Relaxed structures from a DFT study of CH2CN adsorbed on Co/Si-terminated CoSi2(110)

They can include metastable forms and reference structures, such as a clean host or a free molecule. Learned potentials proposed many of the starting structures, and made any amorphous part.

A slab (C2Co30H2NSi60), relaxed in rev-vdW-DF2 with the first 54 atoms held:
95
Lattice="11.3475 0 0 -3.7825 10.6985 0 0 0 22.5" pbc="T T F"
Co 0 0 6
Si 6.935 0.446 6
Si 9.456 1.337 6
Co 5.043 1.783 6
Si 0.63 2.229 6
Si 3.152 3.12 6
Co -1.261 3.566 6
Si 5.674 4.012 6
Si 8.195 4.904 6
Co 3.783 5.349 6
Si -0.63 5.795 6
Si 1.891 6.687 6
Co -2.522 7.132 6
Si 4.413 7.578 6
Si 6.935 8.47 6
Co 2.522 8.915 6
Si -1.891 9.361 6
Si 0.63 10.253 6
Si 1.261 0.446 7.891
Co 8.195 0.892 7.891
Si 3.783 1.337 7.891
Si 6.304 2.229 7.891
Co 1.891 2.675 7.891
Si 8.826 3.12 7.891
Si 0 4.012 7.891
Co 6.935 4.458 7.891
Si 2.522 4.904 7.891
Si 5.043 5.795 7.891
Co 0.63 6.241 7.891
Si 7.565 6.687 7.891
Si -1.261 7.578 7.891
Co 5.674 8.024 7.891
Si 1.261 8.47 7.891
Si 3.782 9.361 7.891
Co -0.63 9.807 7.891
Si 6.304 10.253 7.891
Co 0 0 9.783
Si 6.935 0.446 9.783
Si 9.456 1.337 9.783
Co 5.043 1.783 9.783
Si 0.63 2.229 9.783
Si 3.152 3.12 9.783
Co -1.261 3.566 9.783
Si 5.674 4.012 9.783
Si 8.195 4.904 9.783
Co 3.783 5.349 9.783
Si -0.63 5.795 9.783
Si 1.891 6.687 9.783
Co -2.522 7.132 9.783
Si 4.413 7.578 9.783
Si 6.935 8.47 9.783
Co 2.522 8.915 9.783
Si -1.891 9.361 9.783
Si 0.63 10.253 9.783
Co 6.928 4.442 11.644
Co 0.646 6.233 11.6
Co -0.643 9.819 11.627
Si 1.268 0.469 11.682
Co 8.199 0.875 11.716
Si 3.776 1.346 11.688
Si 6.287 2.241 11.68
Co 1.898 2.72 11.678
Si 8.821 3.12 11.677
Si -0.014 4.016 11.686
Si 2.553 4.955 11.712
Si 5.05 5.808 11.689
Si 7.592 6.637 11.669
Si -1.236 7.58 11.662
Co 5.695 8.012 11.667
Si 1.245 8.47 11.672
Si 3.776 9.328 11.694
Si 6.331 10.273 11.714
Si 6.773 0.409 13.401
Si 7.118 8.411 13.409
Si 0.59 2.182 13.504
Si 3.189 3.233 13.507
Co 10.083 3.554 13.539
Si 8.215 4.903 13.528
Co -2.416 7.094 13.507
Co 2.436 8.903 13.547
Si 9.4 1.354 13.637
Co 5.003 1.821 13.554
Si 5.662 4.065 13.551
Co 3.814 5.49 13.583
Si -0.547 5.762 13.55
Si 1.804 6.673 13.566
Si -1.838 9.351 13.613
Si 0.552 10.27 13.578
Co -3.748 10.662 13.619
Si 4.466 7.808 13.675
N 5.822 8.685 14.651
C 6.215 9.966 14.798
C 9.203 0.361 15.368
H 8.223 0.091 15.794
H 9.783 0.987 16.06

A slab (C2Co30H2NSi60), relaxed in rev-vdW-DF2 with the first 54 atoms held:
95
Lattice="11.3475 0 0 -3.7825 10.6985 0 0 0 22.5" pbc="T T F"
Co 0 0 6
Si 6.935 0.446 6
Si 9.456 1.337 6
Co 5.043 1.783 6
Si 0.63 2.229 6
Si 3.152 3.12 6
Co -1.261 3.566 6
Si 5.674 4.012 6
Si 8.195 4.904 6
Co 3.783 5.349 6
Si -0.63 5.795 6
Si 1.891 6.687 6
Co -2.522 7.132 6
Si 4.413 7.578 6
Si 6.935 8.47 6
Co 2.522 8.915 6
Si -1.891 9.361 6
Si 0.63 10.253 6
Si 1.261 0.446 7.891
Co 8.195 0.892 7.891
Si 3.783 1.337 7.891
Si 6.304 2.229 7.891
Co 1.891 2.675 7.891
Si 8.826 3.12 7.891
Si 0 4.012 7.891
Co 6.935 4.458 7.891
Si 2.522 4.904 7.891
Si 5.043 5.795 7.891
Co 0.63 6.241 7.891
Si 7.565 6.687 7.891
Si -1.261 7.578 7.891
Co 5.674 8.024 7.891
Si 1.261 8.47 7.891
Si 3.782 9.361 7.891
Co -0.63 9.807 7.891
Si 6.304 10.253 7.891
Co 0 0 9.783
Si 6.935 0.446 9.783
Si 9.456 1.337 9.783
Co 5.043 1.783 9.783
Si 0.63 2.229 9.783
Si 3.152 3.12 9.783
Co -1.261 3.566 9.783
Si 5.674 4.012 9.783
Si 8.195 4.904 9.783
Co 3.783 5.349 9.783
Si -0.63 5.795 9.783
Si 1.891 6.687 9.783
Co -2.522 7.132 9.783
Si 4.413 7.578 9.783
Si 6.935 8.47 9.783
Co 2.522 8.915 9.783
Si -1.891 9.361 9.783
Si 0.63 10.253 9.783
Co 8.265 0.864 11.646
Si 6.406 2.226 11.565
Co 6.915 4.461 11.615
Co 5.677 8.019 11.639
Si 1.247 0.46 11.667
Si 3.823 1.363 11.728
Co 1.872 2.705 11.714
Si 8.82 3.119 11.669
Si -0.024 4.062 11.65
Si 2.52 4.923 11.686
Si 5.023 5.786 11.702
Co 0.628 6.263 11.651
Si 7.564 6.679 11.691
Si -1.268 7.559 11.665
Si 1.274 8.474 11.698
Si 3.781 9.358 11.691
Co -0.619 9.839 11.743
Si 6.371 10.234 11.758
Co 5.353 1.852 13.41
Si 0.485 2.282 13.439
Si -1.935 9.211 13.409
Co 10.018 3.57 13.516
Si 8.124 4.871 13.542
Si -0.669 5.769 13.499
Si 1.908 6.694 13.545
Si 4.403 7.562 13.523
Si 7.067 0.381 13.618
Si 9.471 1.301 13.603
Si 3.273 3.005 13.604
Si 5.687 4.083 13.611
Co 3.763 5.328 13.567
Co 8.8 7.089 13.571
Si 6.884 8.439 13.552
Co 2.522 8.915 13.559
Si 0.682 10.354 13.623
Co -3.648 10.617 13.692
N 1.346 1.25 14.607
C 2.627 1.484 14.751
C 3.574 0.47 15.26
H 4.414 0.917 15.817
H -0.694 10.391 15.875

A slab (C2Co30H2NSi60), relaxed in rev-vdW-DF2 with the first 54 atoms held:
95
Lattice="11.3475 0 0 -3.7825 10.6985 0 0 0 22.5" pbc="T T F"
Co 0 0 6
Si 6.935 0.446 6
Si 9.456 1.337 6
Co 5.043 1.783 6
Si 0.63 2.229 6
Si 3.152 3.12 6
Co -1.261 3.566 6
Si 5.674 4.012 6
Si 8.195 4.904 6
Co 3.783 5.349 6
Si -0.63 5.795 6
Si 1.891 6.687 6
Co -2.522 7.132 6
Si 4.413 7.578 6
Si 6.935 8.47 6
Co 2.522 8.915 6
Si -1.891 9.361 6
Si 0.63 10.253 6
Si 1.261 0.446 7.891
Co 8.195 0.892 7.891
Si 3.783 1.337 7.891
Si 6.304 2.229 7.891
Co 1.891 2.675 7.891
Si 8.826 3.12 7.891
Si 0 4.012 7.891
Co 6.935 4.458 7.891
Si 2.522 4.904 7.891
Si 5.043 5.795 7.891
Co 0.63 6.241 7.891
Si 7.565 6.687 7.891
Si -1.261 7.578 7.891
Co 5.674 8.024 7.891
Si 1.261 8.47 7.891
Si 3.782 9.361 7.891
Co -0.63 9.807 7.891
Si 6.304 10.253 7.891
Co 0 0 9.783
Si 6.935 0.446 9.783
Si 9.456 1.337 9.783
Co 5.043 1.783 9.783
Si 0.63 2.229 9.783
Si 3.152 3.12 9.783
Co -1.261 3.566 9.783
Si 5.674 4.012 9.783
Si 8.195 4.904 9.783
Co 3.783 5.349 9.783
Si -0.63 5.795 9.783
Si 1.891 6.687 9.783
Co -2.522 7.132 9.783
Si 4.413 7.578 9.783
Si 6.935 8.47 9.783
Co 2.522 8.915 9.783
Si -1.891 9.361 9.783
Si 0.63 10.253 9.783
Co 8.175 0.894 11.615
Co 6.938 4.452 11.639
Co 5.743 7.997 11.646
Si 3.884 9.358 11.565
Si 1.237 0.495 11.65
Si 3.781 1.357 11.686
Si 6.284 2.219 11.701
Co 1.889 2.697 11.651
Si 8.825 3.112 11.691
Si -0.007 3.994 11.665
Si 2.535 4.908 11.699
Si 5.042 5.793 11.69
Co 0.642 6.274 11.743
Si -1.275 7.592 11.667
Si 1.302 8.494 11.726
Co -0.649 9.838 11.714
Si 6.299 10.251 11.669
Si 7.632 6.667 11.757
Si -0.673 5.644 13.411
Co 2.831 8.984 13.41
Si -2.037 9.413 13.439
Co 11.28 0.003 13.516
Si 9.386 1.304 13.542
Si 0.592 2.202 13.498
Si 3.169 3.128 13.546
Si 5.664 3.995 13.521
Si 6.948 0.517 13.612
Co 5.024 1.762 13.567
Co 10.062 3.522 13.572
Si 8.144 4.872 13.552
Co 3.784 5.35 13.56
Si 1.943 6.786 13.623
Si 4.549 7.513 13.619
Si 6.95 8.432 13.604
Si 0.75 10.137 13.603
Co -2.386 7.051 13.691
N -1.175 8.382 14.607
C 0.106 8.616 14.75
C 1.054 7.604 15.26
H 1.895 8.051 15.817
H 0.568 6.828 15.877

A slab (C2Co30H2NSi60), relaxed in rev-vdW-DF2 with the first 54 atoms held:
95
Lattice="11.3475 0 0 -3.7825 10.6985 0 0 0 22.5" pbc="T T F"
Co 0 0 6
Si 6.935 0.446 6
Si 9.456 1.337 6
Co 5.043 1.783 6
Si 0.63 2.229 6
Si 3.152 3.12 6
Co -1.261 3.566 6
Si 5.674 4.012 6
Si 8.195 4.904 6
Co 3.783 5.349 6
Si -0.63 5.795 6
Si 1.891 6.687 6
Co -2.522 7.132 6
Si 4.413 7.578 6
Si 6.935 8.47 6
Co 2.522 8.915 6
Si -1.891 9.361 6
Si 0.63 10.253 6
Si 1.261 0.446 7.891
Co 8.195 0.892 7.891
Si 3.783 1.337 7.891
Si 6.304 2.229 7.891
Co 1.891 2.675 7.891
Si 8.826 3.12 7.891
Si 0 4.012 7.891
Co 6.935 4.458 7.891
Si 2.522 4.904 7.891
Si 5.043 5.795 7.891
Co 0.63 6.241 7.891
Si 7.565 6.687 7.891
Si -1.261 7.578 7.891
Co 5.674 8.024 7.891
Si 1.261 8.47 7.891
Si 3.782 9.361 7.891
Co -0.63 9.807 7.891
Si 6.304 10.253 7.891
Co 0 0 9.783
Si 6.935 0.446 9.783
Si 9.456 1.337 9.783
Co 5.043 1.783 9.783
Si 0.63 2.229 9.783
Si 3.152 3.12 9.783
Co -1.261 3.566 9.783
Si 5.674 4.012 9.783
Si 8.195 4.904 9.783
Co 3.783 5.349 9.783
Si -0.63 5.795 9.783
Si 1.891 6.687 9.783
Co -2.522 7.132 9.783
Si 4.413 7.578 9.783
Si 6.935 8.47 9.783
Co 2.522 8.915 9.783
Si -1.891 9.361 9.783
Si 0.63 10.253 9.783
Si 1.127 8.385 11.406
Si 1.328 0.478 11.629
Co 1.919 2.714 11.605
Co 6.969 4.467 11.637
Co 8.134 0.876 11.688
Si 3.802 1.355 11.714
Si 6.287 2.263 11.715
Si 8.833 3.083 11.694
Si -0.007 3.97 11.711
Si 2.548 4.945 11.71
Si 5.072 5.807 11.682
Co 0.603 6.211 11.656
Si 7.546 6.711 11.712
Si -1.298 7.568 11.681
Si 3.676 9.338 11.676
Co -0.599 9.789 11.689
Si 6.313 10.285 11.714
Co 5.635 8.063 11.806
Co 1.953 8.828 13.304
Si 6.734 0.226 13.48
Co 0.103 0.318 13.478
Si 3.198 3.222 13.539
Si 8.299 4.844 13.546
Co 3.829 5.461 13.548
Co -2.473 7.127 13.524
Si 9.319 1.129 13.626
Co 5.042 1.834 13.58
Co 10.143 3.321 13.59
Si 5.69 4.064 13.569
Si -0.622 5.668 13.585
Si 4.043 7.825 13.635
Si 7.088 8.654 13.565
Si -1.906 9.452 13.623
Si 0.935 2.431 13.703
Si 1.811 6.564 13.69
Si 0.402 10.431 13.783
N 4.436 10.523 14.516
C 4.825 9.27 14.735
C 6.154 8.944 15.269
H 6.16 7.984 15.809
H 6.635 9.734 15.866

A slab (C2Co30H2NSi60), relaxed in rev-vdW-DF2 with the first 54 atoms held:
95
Lattice="11.3475 0 0 -3.7825 10.6985 0 0 0 22.5" pbc="T T F"
Co 0 0 6
Si 6.935 0.446 6
Si 9.456 1.337 6
Co 5.043 1.783 6
Si 0.63 2.229 6
Si 3.152 3.12 6
Co -1.261 3.566 6
Si 5.674 4.012 6
Si 8.195 4.904 6
Co 3.783 5.349 6
Si -0.63 5.795 6
Si 1.891 6.687 6
Co -2.522 7.132 6
Si 4.413 7.578 6
Si 6.935 8.47 6
Co 2.522 8.915 6
Si -1.891 9.361 6
Si 0.63 10.253 6
Si 1.261 0.446 7.891
Co 8.195 0.892 7.891
Si 3.783 1.337 7.891
Si 6.304 2.229 7.891
Co 1.891 2.675 7.891
Si 8.826 3.12 7.891
Si 0 4.012 7.891
Co 6.935 4.458 7.891
Si 2.522 4.904 7.891
Si 5.043 5.795 7.891
Co 0.63 6.241 7.891
Si 7.565 6.687 7.891
Si -1.261 7.578 7.891
Co 5.674 8.024 7.891
Si 1.261 8.47 7.891
Si 3.782 9.361 7.891
Co -0.63 9.807 7.891
Si 6.304 10.253 7.891
Co 0 0 9.783
Si 6.935 0.446 9.783
Si 9.456 1.337 9.783
Co 5.043 1.783 9.783
Si 0.63 2.229 9.783
Si 3.152 3.12 9.783
Co -1.261 3.566 9.783
Si 5.674 4.012 9.783
Si 8.195 4.904 9.783
Co 3.783 5.349 9.783
Si -0.63 5.795 9.783
Si 1.891 6.687 9.783
Co -2.522 7.132 9.783
Si 4.413 7.578 9.783
Si 6.935 8.47 9.783
Co 2.522 8.915 9.783
Si -1.891 9.361 9.783
Si 0.63 10.253 9.783
Si 6.296 2.233 11.644
Co 1.86 2.689 11.604
Si 5.056 5.782 11.65
Co 0.66 6.242 11.621
Co -0.598 9.832 11.63
Si 1.268 0.461 11.669
Si 3.748 1.366 11.66
Si 8.855 3.12 11.736
Si 0.019 4.039 11.652
Co 6.934 4.442 11.685
Si 2.56 4.894 11.701
Si 7.609 6.71 11.71
Si -1.228 7.598 11.683
Co 5.679 8.003 11.668
Si 1.258 8.475 11.667
Si 3.793 9.335 11.674
Si 6.304 10.248 11.695
Co 8.192 0.89 11.761
Co 0.045 0.012 13.52
Si 6.801 0.35 13.511
Co 4.936 2.017 13.52
Co -1.146 3.721 13.504
Si 8.305 5.021 13.47
Si 1.986 6.583 13.543
Si 4.358 7.507 13.528
Si 6.98 8.507 13.495
Co 2.483 8.856 13.514
Si 9.581 1.463 13.583
Si 0.669 2.262 13.605
Si 2.946 3.1 13.601
Co 3.95 5.184 13.567
Si -0.501 5.93 13.611
Co -2.435 7.229 13.581
Si -1.802 9.445 13.553
Si 0.613 10.399 13.572
Si 6.027 4.245 13.912
N 6.391 2.617 14.619
C 7.283 1.681 14.81
C 8.635 1.752 15.337
H 8.923 2.698 15.821
H 8.903 0.884 15.957
